Relaxed structures from a DFT study of interstitial B at the Σ3 (112)[1-10] symmetric tilt grain boundary in CsCl-type RuAl

They can include metastable forms and reference structures, such as a clean host or a free molecule. Learned potentials proposed many of the starting structures, and made any amorphous part.

A periodic cell (Al88BRu88), relaxed in r2SCAN with the first 24 atoms held:
177
Lattice="8.4373 5.1668 0 -8.4373 5.1668 0 0 0 27.0687" pbc="T T T"
Al 1.055 0.953 0
Ru -3.164 3.517 0
Ru 1.055 3.517 0
Ru 5.273 3.517 0
Al -3.164 6.119 0
Al 1.055 6.119 0
Al 5.273 6.119 0
Ru 1.055 8.684 0
Ru -5.273 5.135 1.256
Ru -1.054 5.135 1.256
Ru 3.164 5.135 1.256
Ru 7.382 5.135 1.256
Al -1.054 2.572 1.362
Al 3.164 2.572 1.362
Al -1.055 7.739 1.362
Al 3.164 7.739 1.362
Al -1.054 2.572 25.707
Al 3.164 2.572 25.707
Al -1.055 7.739 25.707
Al 3.164 7.739 25.707
Ru -5.273 5.135 25.813
Ru -1.054 5.135 25.813
Ru 3.164 5.135 25.813
Ru 7.382 5.135 25.813
Ru 1.049 1.676 2.444
Al -3.173 4.266 2.51
Al 1.05 4.266 2.511
Al 5.271 4.267 2.516
Ru -3.168 6.846 2.455
Ru 1.051 6.843 2.454
Ru 5.266 6.844 2.453
Al 1.051 9.429 2.511
Al -1.065 0.869 3.731
Ru -5.281 3.449 3.737
Ru -1.069 3.451 3.723
Ru 3.16 3.453 3.729
Al -5.284 6.039 3.736
Al -1.063 6.041 3.741
Ru -1.06 8.617 3.737
Al 3.158 6.043 3.751
Al -3.179 2.566 4.918
Al 1.041 2.555 4.872
Ru -7.394 5.149 4.919
Ru -3.18 5.16 4.918
Ru 1.046 5.156 4.92
Ru 5.268 5.159 4.929
Al -3.174 7.739 4.925
Al 1.049 7.728 4.921
Ru -1.063 1.724 6.139
Al -1.079 4.317 6.14
Al -5.289 4.32 6.168
Al 3.161 4.323 6.158
Ru -5.295 6.904 6.151
Ru -1.068 6.902 6.162
Ru 3.155 6.894 6.19
Al -1.062 9.479 6.174
Al 1.044 0.821 7.348
Ru 1.041 3.4 7.28
Al -3.208 6.037 7.342
Al 1.032 5.998 7.349
Ru -3.181 3.442 7.355
Ru 5.25 3.452 7.377
Al 5.276 6.023 7.366
Ru 1.053 8.575 7.377
Al -1.089 2.564 8.549
Al 3.144 2.588 8.591
Ru -5.282 5.179 8.606
Ru -1.128 5.2 8.553
Ru 7.384 5.166 8.603
Al -1.066 7.774 8.608
Al 3.181 7.782 8.627
Ru 3.128 5.172 8.667
Al 0.738 4.06 9.593
Ru 1.05 1.663 9.791
Al -3.168 4.325 9.788
Al 5.303 4.321 9.808
Ru 1.081 6.848 9.811
Ru -3.177 6.916 9.798
Ru 5.324 6.921 9.793
Al 1.061 9.447 9.795
B 2.114 5.193 10.425
Al -1.035 0.893 11.031
Al -5.262 6.111 11.025
Al -1.07 6.069 11.002
Ru -1.093 3.478 11.102
Ru 3.167 3.543 11.066
Ru -5.247 3.575 11.105
Ru -1.026 8.649 11.082
Al 3.487 6.333 11.251
Al 1.056 2.617 12.176
Ru 1.098 5.247 12.2
Al -3.139 7.785 12.179
Al 1.086 7.803 12.205
Al -3.111 2.656 12.255
Ru -7.36 5.224 12.292
Ru -3.145 5.236 12.297
Ru 5.361 5.195 12.335
Ru -1.016 6.823 13.532
Ru -5.256 6.87 13.535
Ru -1.028 1.665 13.561
Al -0.997 4.24 13.552
Al -5.254 4.275 13.576
Al 3.166 4.273 13.551
Ru 3.192 6.883 13.626
Al -1.002 9.387 13.563
Ru -7.358 5.227 14.821
Ru -3.134 5.216 14.81
Ru 1.08 5.215 14.827
Ru 5.297 5.211 14.841
Al -3.141 2.611 14.943
Al 1.082 2.627 14.908
Al -3.136 7.777 14.901
Al 1.076 7.781 14.927
Ru -5.253 3.521 16.027
Ru -1.037 3.501 16.01
Ru 3.202 3.504 16.005
Ru -1.033 8.668 16.01
Al -1.032 0.916 16.077
Al -5.246 6.092 16.059
Al -1.024 6.081 16.058
Al 3.179 6.082 16.093
Ru 1.078 1.735 17.286
Al -3.141 4.309 17.301
Al 1.08 4.314 17.281
Al 5.297 4.303 17.309
Ru -3.14 6.894 17.283
Ru 1.07 6.902 17.299
Ru 5.293 6.895 17.303
Al 1.071 9.478 17.301
Al -1.035 2.613 18.471
Al 3.184 2.612 18.467
Ru -5.255 5.192 18.481
Ru -1.034 5.188 18.478
Ru 3.181 5.186 18.488
Ru 7.4 5.189 18.483
Al -1.041 7.779 18.473
Al 3.179 7.781 18.478
Al 1.069 0.86 19.717
Ru -3.149 3.442 19.717
Ru 1.07 3.444 19.71
Ru 5.286 3.44 19.719
Al -3.147 6.024 19.716
Al 1.069 6.025 19.721
Al 5.288 6.022 19.725
Ru 1.067 8.611 19.719
Ru -1.043 1.747 20.912
Al -5.263 4.331 20.909
Al -1.042 4.331 20.908
Al 3.173 4.33 20.913
Ru -5.261 6.912 20.911
Ru -1.043 6.913 20.912
Ru 3.175 6.913 20.914
Al -1.046 9.498 20.911
Ru -7.375 5.167 22.147
Ru -3.156 5.166 22.146
Ru 1.061 5.166 22.148
Ru 5.28 5.165 22.149
Al -3.155 2.575 22.158
Al 1.063 2.576 22.154
Al -3.155 7.741 22.158
Al 1.063 7.742 22.158
Al -1.051 0.879 23.33
Ru -5.268 3.456 23.337
Ru -1.049 3.457 23.337
Ru 3.169 3.455 23.338
Al -5.27 6.045 23.33
Al -1.051 6.046 23.33
Al 3.167 6.045 23.331
Ru -1.049 8.623 23.338
Ru 1.056 1.681 24.617
Al -3.161 4.269 24.556
Al 1.057 4.269 24.556
Al 5.276 4.269 24.557
Ru -3.163 6.847 24.618
Ru 1.056 6.847 24.618
Ru 5.275 6.847 24.618
Al 1.057 9.436 24.556

A slab (Al88BRu88, net moment 6.2 μB), relaxed in r2SCAN with the first 24 atoms held:
177
Lattice="8.4373 5.1668 0 -8.4373 5.1668 0 0 0 38.54" pbc="T T F"
Al -1.054 2.571 17.3
Al 3.165 2.571 17.3
Al -1.054 7.738 17.3
Al 3.165 7.738 17.3
Ru -5.272 5.135 17.399
Ru -1.054 5.135 17.399
Ru 3.165 5.136 17.399
Ru 7.383 5.135 17.399
Al 1.055 0.956 18.665
Ru -3.163 3.521 18.657
Ru 1.055 3.522 18.657
Ru 5.274 3.521 18.657
Al -3.163 6.123 18.665
Al 1.055 6.123 18.665
Al 5.274 6.123 18.665
Ru 1.055 8.688 18.657
Ru -5.272 5.139 19.915
Ru -1.054 5.139 19.915
Ru 3.165 5.139 19.915
Ru 7.383 5.139 19.915
Al -1.054 2.576 20.02
Al 3.165 2.576 20.02
Al -1.054 7.743 20.02
Al 3.165 7.743 20.02
Al -3.165 2.477 6.499
Al 1.054 2.477 6.499
Ru -7.38 5.082 6.529
Ru -3.161 5.082 6.528
Ru 1.057 5.082 6.529
Ru 5.276 5.082 6.529
Al -3.165 7.644 6.499
Al 1.054 7.644 6.499
Ru -5.274 3.548 7.521
Ru -1.055 3.548 7.521
Ru 3.164 3.549 7.521
Ru -1.056 8.715 7.521
Al -1.052 0.948 7.648
Al -5.271 6.115 7.648
Al -1.052 6.115 7.648
Al 3.166 6.115 7.648
Ru 1.056 1.722 8.864
Al -3.163 4.295 8.9
Al 1.056 4.295 8.901
Al 5.274 4.295 8.901
Ru -3.162 6.889 8.864
Ru 1.056 6.889 8.864
Ru 5.275 6.888 8.864
Al 1.055 9.461 8.901
Al -1.053 2.615 10.022
Al 3.166 2.615 10.022
Al -1.053 7.782 10.022
Al 3.166 7.782 10.022
Ru -5.272 5.185 10.065
Ru -1.054 5.185 10.065
Ru 3.165 5.185 10.065
Ru 7.383 5.186 10.065
Al 1.056 0.852 11.297
Ru -3.163 3.433 11.286
Ru 1.055 3.433 11.286
Ru 5.274 3.433 11.286
Al -3.163 6.019 11.297
Al 1.056 6.019 11.297
Al 5.275 6.019 11.297
Ru 1.055 8.599 11.286
Ru -1.054 1.729 12.478
Al -5.273 4.315 12.492
Al -1.054 4.315 12.492
Al 3.164 4.315 12.492
Ru -5.272 6.896 12.478
Ru -1.054 6.896 12.478
Ru 3.165 6.896 12.478
Al -1.054 9.482 12.492
Al -3.163 2.566 13.734
Al 1.056 2.566 13.734
Ru -7.383 5.157 13.729
Ru -3.164 5.157 13.728
Ru 1.054 5.157 13.728
Ru 5.273 5.157 13.728
Al -3.163 7.733 13.734
Al 1.056 7.733 13.734
Al -1.056 0.875 14.909
Ru -5.273 3.45 14.921
Ru 3.165 3.45 14.921
Ru -1.054 3.45 14.921
Al -5.275 6.041 14.908
Al -1.056 6.041 14.908
Al 3.162 6.041 14.908
Ru -1.054 8.617 14.921
Al -3.164 4.267 16.141
Al 1.054 4.267 16.141
Al 5.273 4.267 16.141
Al 1.055 9.434 16.141
Ru 1.054 1.681 16.205
Ru -3.165 6.847 16.205
Ru 1.054 6.847 16.205
Ru 5.272 6.847 16.204
Ru 1.054 1.689 21.118
Ru -3.165 6.856 21.119
Ru 1.054 6.856 21.118
Ru 5.273 6.856 21.119
Al -3.164 4.276 21.176
Al 1.054 4.275 21.175
Al 5.273 4.276 21.177
Al 1.054 9.443 21.177
Al -1.055 0.878 22.402
Ru -5.273 3.458 22.397
Ru -1.055 3.458 22.395
Ru 3.164 3.457 22.395
Al -5.275 6.045 22.402
Al -1.056 6.045 22.4
Al 3.163 6.044 22.401
Ru -1.056 8.625 22.397
Al -3.163 2.583 23.591
Al 1.055 2.581 23.589
Ru -7.383 5.171 23.595
Ru -3.165 5.171 23.595
Ru 1.054 5.169 23.591
Ru 5.274 5.172 23.595
Al -3.165 7.75 23.591
Al 1.054 7.747 23.585
Ru -1.053 1.737 24.826
Al -5.27 4.323 24.831
Al -1.054 4.321 24.824
Al 3.164 4.321 24.824
Ru -5.273 6.904 24.827
Ru -1.056 6.904 24.824
Ru 3.166 6.905 24.824
Al -1.058 9.489 24.831
Al 1.056 0.856 26.031
Ru -3.16 3.443 26.048
Ru 1.056 3.44 26.044
Ru 5.27 3.442 26.049
Al -3.164 6.027 26.032
Al 1.056 6.022 26.021
Al 5.275 6.028 26.032
Ru 1.056 8.604 26.034
Al -1.058 7.76 27.25
Al 3.171 7.759 27.25
Al -1.046 2.593 27.258
Al 3.157 2.593 27.259
Ru -5.267 5.176 27.268
Ru -1.054 5.172 27.253
Ru 3.166 5.172 27.253
Ru 7.378 5.176 27.267
Ru 1.056 6.894 28.449
Ru 1.056 1.719 28.472
Al -3.159 4.337 28.508
Al 1.056 4.324 28.494
Al 5.273 4.338 28.509
Ru -3.174 6.907 28.468
Ru 5.286 6.908 28.468
Al 1.055 9.473 28.454
Al -1.064 6.039 29.641
Al 3.176 6.041 29.642
Al -1.061 0.875 29.705
Ru -5.264 3.463 29.666
Ru -1.055 3.459 29.682
Ru 3.166 3.461 29.683
Al -5.266 6.043 29.705
Ru -1.062 8.627 29.668
Al 1.056 2.734 30.829
Al -3.154 2.649 30.898
Ru -7.382 5.165 30.938
Al -3.172 7.815 30.899
Al 1.057 7.82 30.859
Ru -3.15 5.249 30.996
Ru 5.258 5.249 30.997
Ru 1.054 5.315 30.978
Al -5.238 4.264 32.022
Al -1.041 4.267 32.026
Al 3.148 4.267 32.028
Ru -1.048 6.849 32.013
Ru 3.159 6.848 32.013
Al -1.09 9.432 32.023
Ru -0.898 1.696 32.143
Ru -5.427 6.862 32.144
B 1.056 1.32 32.508
